Relaxed structures: P-3m1 Ta2C(10-10) on Fm-3m SrS(100)

6 cells of Ta2C(10-10) on 5 of SrS(100), with [0001] along [01-3]; the film is strained by +2.4% and −3.5% in the plane and +0.6% along its normal. The learned potential PET-MAD placed the film on the substrate, for up to three pairs of terminations. DFT then relaxed up to 6 Å on each side of the interface, with the rest of the substrate held and the rest of the film rigid, and the same atoms of each slab alone.

The interface (30 C, 30 S, 30 Sr and 60 Ta atoms), relaxed in r2SCAN+rVV10:
150
Lattice="4.2603 8.5205 0 -8.5205 4.2603 0 0 0 43.2" pbc="T T F"
Sr -2.126 2.133 6.806
S -8.517 4.264 6.76
S -4.257 4.264 6.76
S 0.004 4.264 6.76
Sr -6.387 6.393 6.806
Sr -2.126 6.393 6.806
Sr 2.134 6.393 6.806
S -4.257 8.524 6.76
S 0.004 8.524 6.76
Sr -2.126 10.653 6.806
Sr -8.516 4.264 9.747
Sr -4.255 4.264 9.747
Sr 0.005 4.264 9.747
Sr -4.255 8.524 9.747
Sr 0.005 8.524 9.747
S -2.127 2.134 9.763
S -6.387 6.395 9.763
S -2.127 6.395 9.763
S 2.133 6.395 9.763
S -2.127 10.655 9.763
S 0 0 12.77
Sr -2.13 2.13 12.77
S -4.26 4.26 12.77
S 0 4.26 12.77
Sr -6.39 6.39 12.77
Sr -2.13 6.39 12.77
Sr 2.13 6.39 12.77
S -4.26 8.521 12.77
S 0 8.521 12.77
Sr -2.13 10.651 12.77
Sr 0 0 15.782
S -2.13 2.13 15.782
Sr -4.26 4.26 15.782
Sr 0 4.26 15.782
S -6.39 6.39 15.782
S -2.13 6.39 15.782
S 2.13 6.39 15.782
Sr -4.26 8.521 15.782
Sr 0 8.521 15.782
S -2.13 10.651 15.782
S -0.109 4.177 18.738
Sr -2.175 6.393 18.736
S 4.248 8.509 18.709
Sr -2.243 2.068 18.769
Sr 2.044 6.356 18.814
Sr -6.333 6.508 18.807
S -0.057 8.496 18.815
S -4.23 8.617 18.789
Sr -2.079 10.673 18.779
S -4.297 4.283 18.875
Sr -8.203 4.604 21.484
S -2.273 6.401 21.622
Sr -0.462 3.992 21.677
S 1.771 6.024 21.716
Sr -4.122 8.902 21.821
S -6.301 6.815 21.93
S -2.336 1.69 21.976
Sr -0.049 8.146 21.967
Sr -4.436 4.676 22.077
S -1.887 10.827 22.103
Ta 0.944 5.306 24.029
Ta -4.095 2.199 24.1
Ta -2.03 6.44 24.107
Ta -1.337 0.763 24.215
Ta -2.763 11.966 24.249
Ta -5.1 7.692 24.348
C -5.054 3.922 24.84
C -0.079 6.902 24.824
C -3.03 8.165 24.826
C -2.18 2.549 24.928
C -7.896 5.313 24.854
C -5.751 9.649 24.923
Ta -0.207 2.911 25.714
Ta -3.108 4.317 25.724
Ta -1.027 8.609 25.723
Ta -5.971 5.646 25.837
Ta -3.85 9.958 25.805
Ta 1.854 7.176 25.855
Ta -0.641 5.737 26.725
Ta -2.746 1.458 26.755
Ta -5.593 2.842 26.771
Ta -8.457 4.281 26.804
Ta -3.494 7.109 26.771
Ta -6.351 8.546 26.769
C -0.782 1.87 27.603
C -3.622 3.271 27.612
C 1.317 6.118 27.638
C -1.508 7.534 27.595
C -4.362 8.931 27.632
C -6.476 4.657 27.652
Ta -1.667 3.647 28.501
Ta -4.504 5.049 28.52
Ta -7.354 6.474 28.514
Ta 0.435 7.913 28.515
Ta -2.392 9.317 28.507
Ta -5.227 10.736 28.532
Ta -1.341 0.763 29.434
Ta -4.181 2.184 29.434
Ta -7.021 3.604 29.434
Ta 0.789 5.024 29.434
Ta -2.051 6.444 29.434
Ta -4.891 7.864 29.434
C -2.217 2.553 30.335
C -5.058 3.973 30.335
C -7.898 5.393 30.335
C -0.087 6.813 30.335
C -2.928 8.233 30.335
C -5.768 9.653 30.335
Ta -0.251 2.923 31.237
Ta -3.091 4.343 31.237
Ta -5.932 5.763 31.237
Ta 1.879 7.183 31.237
Ta -0.961 8.604 31.237
Ta -3.801 10.024 31.237
Ta -2.754 1.474 32.165
Ta -5.594 2.894 32.165
Ta -8.435 4.314 32.165
Ta -0.624 5.734 32.165
Ta -3.464 7.154 32.165
Ta -6.305 8.574 32.165
C -0.795 1.838 33.056
C -3.635 3.258 33.056
C -6.475 4.678 33.056
C 1.335 6.098 33.056
C -1.505 7.518 33.056
C -4.345 8.938 33.056
Ta -1.657 3.663 33.884
Ta -4.498 5.084 33.884
Ta -7.338 6.504 33.884
Ta 0.473 7.924 33.884
Ta -2.368 9.344 33.884
Ta -5.208 10.764 33.884
Ta -1.302 0.82 34.906
Ta -4.143 2.24 34.906
Ta -6.983 3.66 34.906
Ta 0.828 5.08 34.906
Ta -2.013 6.5 34.906
Ta -4.853 7.921 34.906
C -2.18 2.611 35.82
C -5.02 4.031 35.82
C -7.86 5.451 35.82
C -0.05 6.871 35.82
C -2.89 8.291 35.82
C -5.73 9.711 35.82
Ta -0.231 2.955 36.44
Ta -3.071 4.375 36.44
Ta -5.912 5.795 36.44
Ta 1.899 7.215 36.44
Ta -0.941 8.636 36.44
Ta -3.781 10.056 36.44

The strained slab of P-3m1 Ta2C(10-10) alone (30 C and 60 Ta atoms), relaxed in r2SCAN+rVV10:
90
Lattice="4.2603 8.5205 0 -8.5205 4.2603 0 0 0 25.6" pbc="T T F"
Ta -1.351 0.726 6.689
Ta -4.191 2.146 6.689
Ta -7.031 3.566 6.689
Ta 0.68 5.036 6.688
Ta -2.16 6.456 6.689
Ta -5.001 7.876 6.689
C -2.228 2.53 7.303
C -5.068 3.95 7.303
C -7.908 5.37 7.303
C 2.65 5.416 7.303
C -0.19 6.836 7.303
C -3.031 8.256 7.303
Ta -0.284 2.882 8.238
Ta -3.124 4.302 8.238
Ta -5.964 5.722 8.238
Ta 1.765 7.182 8.238
Ta -1.075 8.602 8.238
Ta -3.915 10.022 8.238
Ta -2.799 1.466 9.227
Ta -5.639 2.886 9.227
Ta -8.479 4.307 9.227
Ta 2.141 4.322 9.227
Ta -0.699 5.742 9.227
Ta -3.54 7.162 9.227
C -0.826 1.866 10.092
C -3.666 3.286 10.092
C -6.506 4.706 10.092
C 1.278 6.14 10.092
C -1.562 7.56 10.092
C -4.403 8.98 10.092
Ta -1.704 3.66 10.975
Ta -4.544 5.08 10.975
Ta -7.384 6.5 10.975
Ta 3.241 6.513 10.975
Ta 0.401 7.933 10.975
Ta -2.439 9.353 10.975
Ta -1.383 0.789 11.895
Ta -4.223 2.21 11.895
Ta -7.063 3.63 11.895
Ta 0.747 5.05 11.895
Ta -2.093 6.47 11.895
Ta -4.933 7.89 11.895
C -2.259 2.579 12.796
C -5.1 3.999 12.796
C -7.94 5.419 12.796
C -0.129 6.839 12.796
C -2.969 8.259 12.796
C -5.81 9.679 12.796
Ta -0.293 2.949 13.698
Ta -3.133 4.369 13.698
Ta -5.974 5.789 13.698
Ta 1.837 7.209 13.698
Ta -1.003 8.63 13.698
Ta -3.844 10.05 13.698
Ta -2.796 1.5 14.627
Ta -5.636 2.92 14.627
Ta -8.477 4.34 14.627
Ta -0.666 5.76 14.627
Ta -3.506 7.18 14.627
Ta -6.347 8.6 14.627
C -0.837 1.864 15.517
C -3.677 3.284 15.517
C -6.517 4.704 15.517
C 1.293 6.124 15.517
C -1.547 7.544 15.517
C -4.387 8.964 15.517
Ta -1.7 3.689 16.346
Ta -4.54 5.11 16.346
Ta -7.38 6.53 16.346
Ta 0.431 7.95 16.346
Ta -2.409 9.37 16.346
Ta -5.25 10.79 16.346
Ta -1.345 0.846 17.367
Ta -4.185 2.266 17.367
Ta -7.025 3.686 17.367
Ta 0.786 5.106 17.367
Ta -2.055 6.527 17.367
Ta -4.895 7.947 17.367
C -2.222 2.637 18.281
C -5.062 4.057 18.281
C -7.902 5.477 18.281
C -0.092 6.897 18.281
C -2.932 8.317 18.281
C -5.772 9.737 18.281
Ta -0.273 2.981 18.901
Ta -3.113 4.401 18.901
Ta -5.954 5.822 18.901
Ta 1.857 7.242 18.901
Ta -0.983 8.662 18.901
Ta -3.823 10.082 18.901

The interface (30 C, 30 S, 30 Sr and 60 Ta atoms), relaxed in r2SCAN+rVV10:
150
Lattice="4.2603 8.5205 0 -8.5205 4.2603 0 0 0 43.2" pbc="T T F"
Sr -2.126 2.133 6.707
S -8.517 4.264 6.661
S -4.257 4.264 6.661
S 0.004 4.264 6.661
Sr -6.387 6.393 6.707
Sr -2.126 6.393 6.707
Sr 2.134 6.393 6.707
S -4.257 8.524 6.661
S 0.004 8.524 6.661
Sr -2.126 10.653 6.707
Sr -8.516 4.264 9.649
Sr -4.255 4.264 9.649
Sr 0.005 4.264 9.649
Sr -4.255 8.524 9.649
Sr 0.005 8.524 9.649
S -2.127 2.134 9.664
S -6.387 6.395 9.664
S -2.127 6.395 9.664
S 2.133 6.395 9.664
S -2.127 10.655 9.664
S 0 0 12.671
Sr -2.13 2.13 12.671
S -4.26 4.26 12.671
S 0 4.26 12.671
Sr -6.39 6.39 12.671
Sr -2.13 6.39 12.671
Sr 2.13 6.39 12.671
S -4.26 8.521 12.671
S 0 8.521 12.671
Sr -2.13 10.651 12.671
Sr 0 0 15.683
S -2.13 2.13 15.683
Sr -4.26 4.26 15.683
Sr 0 4.26 15.683
S -6.39 6.39 15.683
S -2.13 6.39 15.683
S 2.13 6.39 15.683
Sr -4.26 8.521 15.683
Sr 0 8.521 15.683
S -2.13 10.651 15.683
Sr -6.474 6.369 18.645
Sr -2.108 10.634 18.625
S -0.035 4.224 18.674
S -4.285 4.291 18.686
Sr 2.071 6.366 18.673
Sr -2.085 6.458 18.671
S -4.304 8.505 18.721
S 0.013 8.591 18.651
S -4.244 12.716 18.744
Sr -2.114 2.128 18.751
S 1.925 6.205 21.531
Sr -4.052 4.742 21.583
S -2.004 6.769 21.567
Sr -4.693 8.228 21.683
Sr 0.176 8.662 21.714
Sr -0.206 4.327 21.758
Sr -4.246 12.159 21.76
S -2.093 2.184 21.854
S -6.938 6.178 22.399
S -1.357 11.149 22.645
Ta -0.763 1.631 24.118
Ta -3.37 2.874 24.121
Ta 1.58 5.964 24.127
Ta -1.456 7.135 24.116
Ta -6.241 4.485 24.237
Ta -4.066 8.805 24.472
Ta -6.65 7.254 24.919
Ta -1.672 10.017 24.928
Ta 1.068 8.545 25.048
Ta -1.008 4.314 25.091
Ta -3.855 5.716 25.085
Ta -4.589 11.484 25.066
C 0.976 4.741 25.868
C -1.877 6.125 25.93
C 3.074 9.01 25.892
C 0.243 10.393 25.893
C -2.581 11.819 25.875
C -4.757 7.524 25.975
Ta -2.059 2.258 26.802
Ta -4.873 3.671 26.805
Ta -7.734 5.124 26.79
Ta 0.087 6.512 26.803
Ta -2.75 7.906 26.849
Ta -5.622 9.37 26.844
Ta 0.428 3.64 27.7
Ta -2.417 5.058 27.737
Ta -5.278 6.481 27.719
Ta 2.552 7.911 27.712
Ta -0.307 9.319 27.703
Ta -3.127 10.739 27.66
C -0.455 5.424 28.618
C -3.312 6.839 28.634
C -6.149 8.266 28.625
C 1.661 9.69 28.61
C -1.181 11.109 28.605
C -4.003 12.533 28.6
Ta -0.632 1.534 29.506
Ta -3.473 2.954 29.506
Ta -6.313 4.375 29.506
Ta 1.498 5.795 29.506
Ta -1.342 7.215 29.506
Ta -4.183 8.635 29.506
Ta -1.012 4.345 30.404
Ta -3.852 5.765 30.404
Ta -6.692 7.185 30.404
Ta 1.118 8.605 30.404
Ta -1.722 10.025 30.404
Ta -4.562 11.445 30.404
C 0.952 4.714 31.305
C -1.889 6.135 31.305
C -4.729 7.555 31.305
C 3.082 8.975 31.305
C 0.242 10.395 31.305
C -2.599 11.815 31.305
Ta -2.056 2.248 32.211
Ta -4.896 3.668 32.211
Ta -7.737 5.088 32.211
Ta 0.074 6.508 32.211
Ta -2.766 7.928 32.211
Ta -5.606 9.348 32.211
Ta 0.406 3.625 33.072
Ta -2.434 5.045 33.072
Ta -5.274 6.465 33.072
Ta 2.537 7.885 33.072
Ta -0.304 9.305 33.072
Ta -3.144 10.725 33.072
C -0.473 5.413 34.029
C -3.313 6.833 34.029
C -6.153 8.253 34.029
C 1.657 9.674 34.029
C -1.183 11.094 34.029
C -4.023 12.514 34.029
Ta -0.648 1.511 34.929
Ta -3.489 2.931 34.929
Ta -6.329 4.351 34.929
Ta 1.482 5.771 34.929
Ta -1.358 7.191 34.929
Ta -4.199 8.611 34.929
Ta -0.987 4.386 35.838
Ta -3.827 5.806 35.838
Ta -6.667 7.227 35.838
Ta 1.143 8.647 35.838
Ta -1.697 10.067 35.838
Ta -4.537 11.487 35.838
C 0.906 4.617 36.522
C -1.935 6.037 36.522
C -4.775 7.457 36.522
C 3.036 8.877 36.522
C 0.196 10.297 36.522
C -2.645 11.717 36.522

The strained slab of P-3m1 Ta2C(10-10) alone (30 C and 60 Ta atoms), relaxed in r2SCAN+rVV10:
90
Lattice="4.2603 8.5205 0 -8.5205 4.2603 0 0 0 25.6" pbc="T T F"
Ta -0.649 1.561 6.652
Ta -3.489 2.981 6.652
Ta -6.329 4.401 6.652
Ta 1.481 5.822 6.652
Ta -1.359 7.242 6.652
Ta -4.199 8.661 6.651
Ta -1.048 4.314 7.457
Ta -3.888 5.734 7.457
Ta -6.729 7.154 7.457
Ta 1.082 8.574 7.457
Ta -1.758 9.994 7.457
Ta -4.598 11.414 7.457
C 0.925 4.71 8.341
C -1.915 6.13 8.341
C -4.755 7.55 8.341
C 3.055 8.97 8.341
C 0.215 10.39 8.341
C -2.625 11.81 8.341
Ta -2.078 2.255 9.245
Ta -4.918 3.675 9.245
Ta -7.758 5.095 9.245
Ta 0.052 6.515 9.245
Ta -2.788 7.935 9.245
Ta -5.628 9.355 9.245
Ta 0.392 3.647 10.147
Ta -2.448 5.067 10.147
Ta -5.288 6.487 10.147
Ta 2.522 7.907 10.147
Ta -0.318 9.327 10.147
Ta -3.158 10.747 10.147
C -0.49 5.431 11.052
C -3.33 6.851 11.052
C -6.17 8.271 11.052
C 1.64 9.691 11.052
C -1.2 11.111 11.052
C -4.04 12.531 11.052
Ta -0.658 1.538 11.941
Ta -3.498 2.958 11.941
Ta -6.338 4.378 11.941
Ta 1.472 5.798 11.941
Ta -1.368 7.218 11.941
Ta -4.208 8.638 11.941
Ta -1.038 4.348 12.84
Ta -3.878 5.769 12.84
Ta -6.718 7.189 12.84
Ta 1.092 8.609 12.84
Ta -1.748 10.029 12.84
Ta -4.588 11.449 12.84
C 0.926 4.718 13.741
C -1.914 6.138 13.741
C -4.754 7.558 13.741
C 3.056 8.978 13.741
C 0.216 10.398 13.741
C -2.624 11.818 13.741
Ta -2.082 2.251 14.647
Ta -4.922 3.671 14.647
Ta -7.762 5.091 14.647
Ta 0.048 6.511 14.647
Ta -2.792 7.931 14.647
Ta -5.632 9.351 14.647
Ta 0.381 3.628 15.508
Ta -2.459 5.048 15.508
Ta -5.3 6.468 15.508
Ta 2.511 7.888 15.508
Ta -0.329 9.308 15.508
Ta -3.17 10.728 15.508
C -0.499 5.417 16.465
C -3.339 6.837 16.465
C -6.179 8.257 16.465
C 1.631 9.677 16.465
C -1.209 11.097 16.465
C -4.049 12.517 16.465
Ta -0.674 1.514 17.365
Ta -3.514 2.934 17.365
Ta -6.354 4.354 17.365
Ta 1.456 5.774 17.365
Ta -1.384 7.194 17.365
Ta -4.224 8.614 17.365
Ta -1.013 4.39 18.274
Ta -3.853 5.81 18.274
Ta -6.693 7.23 18.274
Ta 1.117 8.65 18.274
Ta -1.723 10.07 18.274
Ta -4.563 11.49 18.274
C 0.88 4.62 18.958
C -1.96 6.04 18.958
C -4.801 7.461 18.958
C 3.01 8.881 18.958
C 0.17 10.301 18.958
C -2.67 11.721 18.958

The interface (30 C, 30 S, 30 Sr and 60 Ta atoms), relaxed in r2SCAN+rVV10:
150
Lattice="4.2603 8.5205 0 -8.5205 4.2603 0 0 0 43.2" pbc="T T F"
Sr -2.126 2.133 6.741
S -8.517 4.264 6.695
S -4.257 4.264 6.695
S 0.004 4.264 6.695
Sr -6.387 6.393 6.741
Sr -2.126 6.393 6.741
Sr 2.134 6.393 6.741
S -4.257 8.524 6.695
S 0.004 8.524 6.695
Sr -2.126 10.653 6.741
S -2.127 2.134 9.698
Sr -8.516 4.264 9.682
Sr -4.255 4.264 9.682
Sr 0.005 4.264 9.682
S -6.387 6.395 9.698
S -2.127 6.395 9.698
S 2.133 6.395 9.698
Sr -4.255 8.524 9.682
Sr 0.005 8.524 9.682
S -2.127 10.655 9.698
S 0 0 12.705
Sr -2.13 2.13 12.705
S -4.26 4.26 12.705
S 0 4.26 12.705
Sr -6.39 6.39 12.705
Sr -2.13 6.39 12.705
Sr 2.13 6.39 12.705
S -4.26 8.521 12.705
S 0 8.521 12.705
Sr -2.13 10.651 12.705
Sr 0 0 15.717
S -2.13 2.13 15.717
Sr -4.26 4.26 15.717
Sr 0 4.26 15.717
S -6.39 6.39 15.717
S -2.13 6.39 15.717
S 2.13 6.39 15.717
Sr -4.26 8.521 15.717
Sr 0 8.521 15.717
S -2.13 10.651 15.717
Sr -2.167 2.166 18.71
S -4.231 4.323 18.733
S -0.008 4.301 18.715
Sr -6.412 6.381 18.678
Sr 2.084 6.404 18.706
S 4.182 8.511 18.673
Sr -2.12 10.673 18.684
Sr -2.104 6.45 18.775
S -4.298 8.542 18.764
S 0.019 8.538 18.791
S -2.253 10.739 21.515
S -6.453 6.299 21.552
Sr 4.195 8.493 21.625
S -2.186 2.298 21.687
Sr -0.015 4.145 21.706
Sr -4.315 8.484 21.749
Sr -4.304 4.387 21.772
S -1.937 6.584 21.889
Sr -0.052 8.834 22.048
S 1.992 6.321 22.251
C -0.508 4.994 24.153
C -3.605 6.474 24.198
C -6.16 7.949 24.216
C -1.158 10.779 24.161
C -4.063 12.287 24.238
C 1.583 9.28 24.261
Ta 1.43 5.465 24.562
Ta -1.582 6.695 24.616
Ta -3.551 2.488 24.917
Ta -6.424 3.928 24.93
Ta -0.792 1.091 24.994
Ta -4.309 8.203 25.052
Ta -1.044 3.991 25.793
Ta -3.964 5.372 25.84
Ta -6.817 6.875 25.818
Ta 0.981 8.19 25.844
Ta -1.784 9.619 25.759
Ta -4.619 11.056 25.806
C 0.856 4.354 26.724
C -1.991 5.741 26.668
C 2.968 8.547 26.742
C 0.14 9.986 26.723
C -2.687 11.406 26.702
C -4.859 7.145 26.764
Ta -4.995 3.262 27.643
Ta -7.834 4.694 27.649
Ta -0.031 6.116 27.599
Ta -2.835 7.524 27.633
Ta -5.75 8.987 27.644
Ta -2.155 1.857 27.658
Ta -2.523 4.666 28.533
Ta -3.234 10.343 28.534
Ta 0.296 3.239 28.556
Ta -5.372 6.098 28.552
Ta 2.443 7.503 28.554
Ta -0.405 8.927 28.552
C -0.567 5.04 29.434
C -3.408 6.46 29.434
C -6.248 7.88 29.434
C 1.563 9.3 29.434
C -1.277 10.72 29.434
C -4.118 12.14 29.434
Ta -0.731 1.15 30.336
Ta -3.572 2.57 30.336
Ta -6.412 3.99 30.336
Ta 1.399 5.41 30.336
Ta -1.441 6.83 30.336
Ta -4.282 8.25 30.336
Ta -1.111 3.961 31.235
Ta -3.951 5.38 31.235
Ta -6.792 6.801 31.235
Ta 1.019 8.221 31.235
Ta -1.821 9.641 31.235
Ta -4.661 11.061 31.235
C 0.853 4.33 32.144
C -1.988 5.75 32.144
C -4.828 7.17 32.144
C 2.983 8.59 32.144
C 0.142 10.01 32.144
C -2.698 11.43 32.144
Ta -2.161 1.852 33.019
Ta -5.001 3.272 33.019
Ta -7.841 4.692 33.019
Ta -0.031 6.112 33.019
Ta -2.871 7.533 33.019
Ta -5.711 8.953 33.019
Ta 0.313 3.248 33.954
Ta -2.527 4.668 33.954
Ta -5.367 6.089 33.954
Ta 2.443 7.509 33.954
Ta -0.397 8.929 33.954
Ta -3.237 10.349 33.954
C -0.559 5.061 34.83
C -3.399 6.481 34.83
C -6.239 7.901 34.83
C 1.572 9.321 34.83
C -1.269 10.741 34.83
C -4.109 12.161 34.83
Ta -0.721 1.185 35.733
Ta -3.561 2.605 35.733
Ta -6.402 4.025 35.733
Ta 1.409 5.445 35.733
Ta -1.431 6.865 35.733
Ta -4.271 8.285 35.733
Ta -1.101 3.978 36.533
Ta -3.941 5.399 36.533
Ta -6.781 6.819 36.533
Ta 1.029 8.239 36.533
Ta -1.811 9.659 36.533
Ta -4.651 11.079 36.533

The strained slab of P-3m1 Ta2C(10-10) alone (30 C and 60 Ta atoms), relaxed in r2SCAN+rVV10:
90
Lattice="4.2603 8.5205 0 -8.5205 4.2603 0 0 0 25.6" pbc="T T F"
C -0.589 5.095 6.64
C -3.429 6.515 6.64
C -6.269 7.935 6.64
C 1.541 9.355 6.64
C -1.299 10.775 6.64
C -4.139 12.195 6.64
Ta -0.809 1.104 7.311
Ta -3.649 2.524 7.311
Ta -6.489 3.944 7.311
Ta 1.321 5.364 7.311
Ta -1.519 6.784 7.311
Ta -4.359 8.204 7.311
Ta -1.144 3.984 8.247
Ta -3.985 5.404 8.247
Ta -6.825 6.824 8.247
Ta 0.986 8.245 8.247
Ta -1.854 9.665 8.247
Ta -4.695 11.085 8.247
C 0.81 4.342 9.136
C -2.03 5.762 9.136
C -4.87 7.183 9.136
C 2.94 8.603 9.137
C 0.1 10.023 9.137
C -2.74 11.443 9.137
Ta -2.193 1.886 10.069
Ta -5.033 3.306 10.069
Ta -7.873 4.726 10.069
Ta -0.063 6.146 10.069
Ta -2.903 7.566 10.069
Ta -5.743 8.986 10.069
Ta 0.275 3.276 10.972
Ta -2.565 4.696 10.972
Ta -5.405 6.116 10.972
Ta 2.405 7.536 10.972
Ta -0.435 8.956 10.972
Ta -3.275 10.377 10.972
C -0.602 5.07 11.86
C -3.442 6.49 11.86
C -6.283 7.91 11.86
C 1.528 9.33 11.86
C -1.312 10.75 11.86
C -4.152 12.17 11.86
Ta -0.766 1.179 12.762
Ta -3.606 2.6 12.762
Ta -6.447 4.02 12.762
Ta 1.364 5.44 12.762
Ta -1.476 6.86 12.762
Ta -4.317 8.28 12.762
Ta -1.146 3.99 13.661
Ta -3.986 5.41 13.661
Ta -6.826 6.83 13.661
Ta 0.984 8.25 13.661
Ta -1.856 9.671 13.661
Ta -4.696 11.091 13.661
C 0.818 4.359 14.57
C -2.023 5.779 14.57
C -4.863 7.199 14.57
C 2.948 8.62 14.57
C 0.108 10.04 14.57
C -2.733 11.46 14.57
Ta -2.196 1.882 15.445
Ta -5.036 3.302 15.445
Ta -7.876 4.722 15.445
Ta -0.066 6.142 15.445
Ta -2.906 7.562 15.445
Ta -5.746 8.982 15.445
Ta 0.278 3.278 16.38
Ta -2.562 4.698 16.38
Ta -5.402 6.118 16.38
Ta 2.408 7.538 16.38
Ta -0.432 8.958 16.38
Ta -3.272 10.379 16.38
C -0.593 5.09 17.256
C -3.434 6.51 17.256
C -6.274 7.93 17.256
C 1.537 9.351 17.256
C -1.304 10.771 17.256
C -4.144 12.191 17.256
Ta -0.756 1.215 18.159
Ta -3.596 2.635 18.159
Ta -6.436 4.055 18.159
Ta 1.374 5.475 18.159
Ta -1.466 6.895 18.159
Ta -4.306 8.315 18.159
Ta -1.136 4.008 18.959
Ta -3.976 5.428 18.959
Ta -6.816 6.848 18.959
Ta 0.994 8.268 18.959
Ta -1.846 9.689 18.959
Ta -4.686 11.109 18.959
